Relaxed structures from a DFT study of Si2H6 adsorbed on bare monoclinic ZrO2(-111)

They can include metastable forms and reference structures, such as a clean host or a free molecule. Learned potentials proposed many of the starting structures, and made any amorphous part.

A slab (H6O72Si2Zr36), relaxed in r2SCAN+rVV10 with the first 36 atoms held:
116
Lattice="11.9703 0 0 -4.9808 11.1149 0 0 0 30" pbc="T T F"
O 8.003 3.232 5
O 2.352 6.937 5
O -3.298 10.642 5
O 10.682 0.442 5.446
O 5.032 4.147 5.446
O -0.619 7.852 5.446
O 4.436 0.532 5.537
O -1.214 4.237 5.537
O 5.106 7.942 5.537
O 8.232 0.659 5.926
Zr 9.528 2.347 5.899
O 2.582 4.364 5.926
Zr 3.877 6.052 5.899
O -3.069 8.069 5.926
Zr -1.773 9.757 5.899
O 1.8 2.027 6.142
O 8.12 5.732 6.142
O 2.47 9.437 6.142
Zr 3.832 2.599 6.155
Zr -1.819 6.304 6.155
Zr 4.501 10.009 6.155
Zr 6.307 0.128 6.431
Zr 0.589 0.353 6.428
Zr 0.657 3.833 6.431
Zr 6.909 4.058 6.428
Zr 6.976 7.538 6.431
Zr 1.258 7.763 6.428
O 5.876 2.143 6.948
O 0.226 5.848 6.948
O 6.546 9.553 6.948
O -0.562 2.257 7.149
O 5.758 5.962 7.149
O 0.108 9.667 7.149
O 8.593 3.098 7.498
O 2.943 6.803 7.498
O -2.708 10.508 7.498
O 3.773 2.951 8.136
O -1.882 6.644 8.14
O 4.443 10.357 8.141
O 6.695 0.207 8.511
O 1.036 3.913 8.518
O 7.363 7.627 8.51
O 0.245 0.306 8.738
O 6.561 4.006 8.735
O 0.914 7.712 8.738
Zr 5.538 2.066 9.048
Zr 6.21 9.475 9.05
Zr -0.109 5.778 9.067
O 4.256 0.47 9.212
O 4.916 7.887 9.212
Zr -0.286 2.29 9.312
O -1.393 4.172 9.263
Zr 6.048 6.001 9.282
Zr 0.395 9.696 9.291
Zr 8.609 3.598 9.508
Zr 2.96 7.301 9.53
Zr -2.681 11.007 9.496
O 9.721 1.716 9.571
O 4.096 5.429 9.595
O -1.567 9.14 9.58
Zr 8.449 0.118 9.761
Zr 2.803 3.85 9.75
Zr -2.842 7.536 9.768
O 1.792 1.891 10.075
O 8.099 5.592 10.071
O 2.451 9.291 10.083
O 7.289 1.968 10.3
O 1.649 5.677 10.306
O -4.003 9.394 10.299
O 4.571 2.946 10.662
O -1.079 6.693 10.662
O 5.254 10.377 10.675
O 6.072 6.535 11.29
O 0.405 10.169 11.322
O -0.293 2.64 11.362
O 8.893 3.612 11.646
O -2.412 11.063 11.639
O 3.228 7.325 11.68
O 2.467 3.739 11.84
O 8.115 0.038 11.864
O -3.185 7.476 11.867
Zr 1.494 1.791 12.286
Zr 7.663 2.037 12.38
Zr 7.718 5.555 12.361
Zr 2.033 5.724 12.442
Zr 2.096 9.214 12.386
Zr -3.621 9.486 12.383
Zr 4.517 3.3 12.645
O 6.546 3.86 12.64
O 0.021 5.164 12.716
Zr -1.159 6.996 12.689
O 0.895 7.52 12.714
Zr 5.188 10.707 12.658
O 0.247 0.194 12.772
O 5.764 1.522 12.901
Zr -1.327 3.553 12.887
Zr 5.122 7.258 12.893
O 6.425 8.959 12.858
Zr -0.515 10.936 12.925
O 4.011 5.348 13.183
O 3.314 1.731 13.339
O 9.552 1.665 13.287
O -2.392 5.44 13.298
O -1.758 9.109 13.266
O 3.983 9.159 13.353
O 0.537 2.818 13.824
O 6.654 6.387 13.793
O 1.01 10.056 13.812
H 1.94 4.646 14.357
H -1.038 3.938 14.925
H -0.83 7.085 14.917
Si 0.593 4.097 14.968
Si 0.088 6.283 15.824
H 1.233 7.221 16.019
H 0.996 3.408 16.224
H -0.712 6.249 17.081

A slab (H6O72Si2Zr36), relaxed in r2SCAN+rVV10 with the first 36 atoms held:
116
Lattice="11.9703 0 0 -4.9808 11.1149 0 0 0 30" pbc="T T F"
O 8.003 3.232 5
O 2.352 6.937 5
O -3.298 10.642 5
O 10.682 0.442 5.446
O 5.032 4.147 5.446
O -0.619 7.852 5.446
O 4.436 0.532 5.537
O -1.214 4.237 5.537
O 5.106 7.942 5.537
O 8.232 0.659 5.926
Zr 9.528 2.347 5.899
O 2.582 4.364 5.926
Zr 3.877 6.052 5.899
O -3.069 8.069 5.926
Zr -1.773 9.757 5.899
O 1.8 2.027 6.142
O 8.12 5.732 6.142
O 2.47 9.437 6.142
Zr 3.832 2.599 6.155
Zr -1.819 6.304 6.155
Zr 4.501 10.009 6.155
Zr 6.307 0.128 6.431
Zr 0.589 0.353 6.428
Zr 0.657 3.833 6.431
Zr 6.909 4.058 6.428
Zr 6.976 7.538 6.431
Zr 1.258 7.763 6.428
O 5.876 2.143 6.948
O 0.226 5.848 6.948
O 6.546 9.553 6.948
O -0.562 2.257 7.149
O 5.758 5.962 7.149
O 0.108 9.667 7.149
O 8.593 3.098 7.498
O 2.943 6.803 7.498
O -2.708 10.508 7.498
O 3.774 2.952 8.139
O -1.875 6.662 8.138
O 4.443 10.364 8.137
O 6.693 0.215 8.51
O 1.044 3.919 8.511
O 7.362 7.625 8.512
O 0.241 0.302 8.738
O 6.561 4.008 8.737
O 0.911 7.711 8.738
Zr 5.542 2.067 9.049
Zr -0.109 5.773 9.049
Zr 6.21 9.48 9.053
O 4.25 0.472 9.207
O -1.4 4.178 9.199
O 4.922 7.88 9.213
Zr -0.278 2.29 9.289
Zr 6.042 5.995 9.293
Zr 0.393 9.7 9.288
Zr 8.618 3.61 9.515
Zr 2.967 7.311 9.518
Zr -2.684 11.014 9.52
O 9.74 1.725 9.604
O 4.084 5.424 9.595
O -1.559 9.13 9.602
Zr 8.451 0.127 9.758
Zr 2.799 3.83 9.757
Zr -2.853 7.538 9.758
O 1.779 1.888 10.073
O 8.1 5.599 10.071
O 2.449 9.3 10.071
O 7.297 1.982 10.296
O 1.645 5.681 10.299
O -4.002 9.387 10.299
O 4.569 2.947 10.67
O -1.087 6.645 10.67
O 5.226 10.357 10.662
O -0.25 2.813 11.307
O 6.048 6.466 11.321
O 0.418 10.21 11.308
O 8.901 3.646 11.656
O 3.254 7.34 11.66
O -2.394 11.044 11.664
O 8.113 0.057 11.859
O 2.465 3.753 11.858
O -3.19 7.463 11.859
Zr 1.433 1.837 12.371
Zr 7.684 2.071 12.376
Zr 7.758 5.545 12.374
Zr 2.035 5.765 12.378
Zr 2.1 9.249 12.374
Zr -3.616 9.474 12.39
O 0.215 0.165 12.607
Zr 4.511 3.295 12.652
O 6.545 3.872 12.692
Zr -1.138 7.004 12.651
O 0.894 7.573 12.662
Zr 5.169 10.715 12.655
O 6.405 8.934 12.843
O 5.758 1.534 12.879
Zr -1.185 3.55 12.908
O 0.115 5.237 12.899
Zr 5.12 7.25 12.918
Zr -0.514 10.959 12.906
O 9.549 1.672 13.275
O 3.905 5.358 13.279
O -1.726 9.059 13.262
O 3.967 9.166 13.349
O 3.308 1.749 13.363
O -2.336 5.455 13.363
O 0.332 2.645 13.806
O 6.693 6.397 13.81
O 1.009 10.074 13.807
H -3.909 9.53 14.923
H 5.929 10.714 15.043
H 4.651 7.357 15.313
Si 6.821 9.733 15.731
Si 5.654 7.792 16.327
H 6.539 6.669 16.694
H 7.259 10.405 16.982
H 4.84 8.198 17.506

A slab (H6O72Si2Zr36), relaxed in r2SCAN+rVV10 with the first 36 atoms held:
116
Lattice="11.9703 0 0 -4.9808 11.1149 0 0 0 30" pbc="T T F"
O 8.003 3.232 5
O 2.352 6.937 5
O -3.298 10.642 5
O 10.682 0.442 5.446
O 5.032 4.147 5.446
O -0.619 7.852 5.446
O 4.436 0.532 5.537
O -1.214 4.237 5.537
O 5.106 7.942 5.537
O 8.232 0.659 5.926
Zr 9.528 2.347 5.899
O 2.582 4.364 5.926
Zr 3.877 6.052 5.899
O -3.069 8.069 5.926
Zr -1.773 9.757 5.899
O 1.8 2.027 6.142
O 8.12 5.732 6.142
O 2.47 9.437 6.142
Zr 3.832 2.599 6.155
Zr -1.819 6.304 6.155
Zr 4.501 10.009 6.155
Zr 6.307 0.128 6.431
Zr 0.589 0.353 6.428
Zr 0.657 3.833 6.431
Zr 6.909 4.058 6.428
Zr 6.976 7.538 6.431
Zr 1.258 7.763 6.428
O 5.876 2.143 6.948
O 0.226 5.848 6.948
O 6.546 9.553 6.948
O -0.562 2.257 7.149
O 5.758 5.962 7.149
O 0.108 9.667 7.149
O 8.593 3.098 7.498
O 2.943 6.803 7.498
O -2.708 10.508 7.498
O 3.77 2.958 8.144
O -1.878 6.671 8.126
O 4.442 10.349 8.141
O 6.697 0.21 8.511
O 1.047 3.908 8.509
O 7.354 7.626 8.516
O 0.252 0.316 8.736
O 6.566 4.017 8.739
O 0.904 7.715 8.74
Zr 5.535 2.076 9.042
Zr 6.208 9.477 9.046
Zr -0.094 5.769 9.054
O 4.253 0.475 9.191
O -1.398 4.173 9.187
Zr -0.272 2.296 9.288
Zr 6.027 6.01 9.331
O 4.93 7.878 9.268
Zr 0.401 9.7 9.291
Zr 8.624 3.594 9.482
Zr 2.946 7.281 9.539
Zr -2.678 11.038 9.515
O 9.739 1.719 9.593
O 4.09 5.419 9.576
O -1.556 9.144 9.618
Zr -2.843 7.559 9.726
Zr 8.444 0.121 9.754
Zr 2.792 3.856 9.79
O 1.787 1.91 10.1
O 8.101 5.595 10.067
O 2.456 9.282 10.088
O 7.303 1.984 10.289
O 1.636 5.678 10.284
O -4.006 9.405 10.29
O -1.142 6.624 10.635
O 4.591 2.947 10.669
O 5.254 10.381 10.662
O -0.249 2.81 11.312
O 0.437 10.259 11.299
O 6.049 6.39 11.411
O 8.917 3.65 11.624
O -2.401 11.058 11.647
O 3.321 7.27 11.665
O 8.115 0.059 11.844
O -3.207 7.469 11.836
O 2.536 3.806 11.906
Zr 7.807 5.467 12.237
Zr 1.449 1.868 12.384
Zr 7.703 2.055 12.365
O 0.805 7.62 12.447
Zr 2.087 9.239 12.383
Zr -3.621 9.485 12.362
Zr 1.968 5.803 12.539
Zr -1.184 7.027 12.607
Zr 5.192 10.755 12.631
O 0.24 0.18 12.677
Zr 4.569 3.228 12.655
O 6.61 3.852 12.73
O 0.014 5.283 12.839
O 5.79 1.508 12.886
Zr -1.185 3.567 12.907
O 6.422 8.941 12.905
Zr -0.529 10.939 12.898
Zr 5.025 7.368 12.973
O -1.744 9.091 13.235
O 9.564 1.674 13.259
O 3.987 9.239 13.314
O 3.329 1.716 13.36
O -2.4 5.457 13.352
O 4.235 5.203 13.475
O 0.338 2.693 13.802
O 0.993 10.04 13.807
O 6.887 6.43 13.903
H 2.081 4.985 14.368
Si 3.361 6.008 14.74
H 4.646 7.056 14.904
H -3.257 7.758 15.11
Si 7.594 6.795 15.335
H 8.132 5.582 15.998
H 3.548 5.48 16.117
H 6.619 7.455 16.237

A slab (H6O72Si2Zr36), relaxed in r2SCAN+rVV10 with the first 36 atoms held:
116
Lattice="11.9703 0 0 -4.9808 11.1149 0 0 0 30" pbc="T T F"
O 8.003 3.232 5
O 2.352 6.937 5
O -3.298 10.642 5
O 10.682 0.442 5.446
O 5.032 4.147 5.446
O -0.619 7.852 5.446
O 4.436 0.532 5.537
O -1.214 4.237 5.537
O 5.106 7.942 5.537
O 8.232 0.659 5.926
Zr 9.528 2.347 5.899
O 2.582 4.364 5.926
Zr 3.877 6.052 5.899
O -3.069 8.069 5.926
Zr -1.773 9.757 5.899
O 1.8 2.027 6.142
O 8.12 5.732 6.142
O 2.47 9.437 6.142
Zr 3.832 2.599 6.155
Zr -1.819 6.304 6.155
Zr 4.501 10.009 6.155
Zr 6.307 0.128 6.431
Zr 0.589 0.353 6.428
Zr 0.657 3.833 6.431
Zr 6.909 4.058 6.428
Zr 6.976 7.538 6.431
Zr 1.258 7.763 6.428
O 5.876 2.143 6.948
O 0.226 5.848 6.948
O 6.546 9.553 6.948
O -0.562 2.257 7.149
O 5.758 5.962 7.149
O 0.108 9.667 7.149
O 8.593 3.098 7.498
O 2.943 6.803 7.498
O -2.708 10.508 7.498
O 3.77 2.958 8.138
O -1.876 6.659 8.135
O 4.441 10.341 8.139
O 6.694 0.215 8.508
O 1.046 3.919 8.515
O 7.357 7.622 8.519
O 0.243 0.301 8.734
O 6.566 4.017 8.739
O 0.907 7.709 8.736
Zr 5.535 2.074 9.043
Zr 6.214 9.476 9.05
Zr -0.1 5.771 9.056
O 4.25 0.472 9.196
O -1.39 4.171 9.205
Zr -0.272 2.287 9.291
Zr 6.031 6.004 9.336
O 4.927 7.877 9.272
Zr 0.397 9.701 9.286
Zr 8.624 3.592 9.488
Zr 2.953 7.293 9.521
Zr -2.683 11.021 9.519
O 9.734 1.719 9.578
O 4.079 5.428 9.585
O -1.556 9.132 9.606
Zr 8.447 0.127 9.749
Zr -2.845 7.549 9.747
Zr 2.789 3.84 9.776
O 1.78 1.887 10.071
O 8.118 5.587 10.073
O 2.452 9.288 10.067
O 7.299 1.993 10.287
O 1.65 5.693 10.314
O -4.005 9.387 10.305
O 4.566 2.95 10.655
O -1.111 6.633 10.653
O 5.257 10.384 10.657
O -0.276 2.748 11.32
O 0.428 10.241 11.294
O 6.079 6.386 11.386
O 8.912 3.656 11.636
O 3.274 7.346 11.701
O -2.406 11.043 11.655
O 8.114 0.069 11.827
O 2.418 3.736 11.866
O -3.197 7.446 11.856
Zr 7.811 5.461 12.252
Zr 1.446 1.828 12.381
Zr 7.693 2.059 12.373
Zr 2.083 9.261 12.361
Zr -3.616 9.455 12.39
Zr 2.056 5.756 12.465
O 0.868 7.581 12.535
Zr 4.534 3.272 12.635
Zr -1.135 7.006 12.63
Zr 5.197 10.748 12.63
O 0.241 0.143 12.703
O 6.6 3.865 12.74
O 5.79 1.51 12.869
Zr -1.166 3.546 12.92
O 0.092 5.237 12.856
Zr 4.998 7.338 12.944
O 6.423 8.909 12.907
Zr -0.522 10.957 12.9
O 4.061 5.239 13.053
O -1.71 9.066 13.225
O 9.56 1.668 13.265
O 3.982 9.246 13.284
O 3.321 1.724 13.355
O -2.368 5.455 13.365
O 0.348 2.665 13.811
O 0.997 10.052 13.798
O 6.771 6.4 13.932
H 2.074 6.119 14.629
H -3.503 8.056 14.914
Si 3.385 6.725 15.213
Si 7.424 7.049 15.287
H 3.853 5.515 15.959
H 8.057 6.013 16.134
H 6.372 7.767 16.051
H 2.744 7.612 16.237
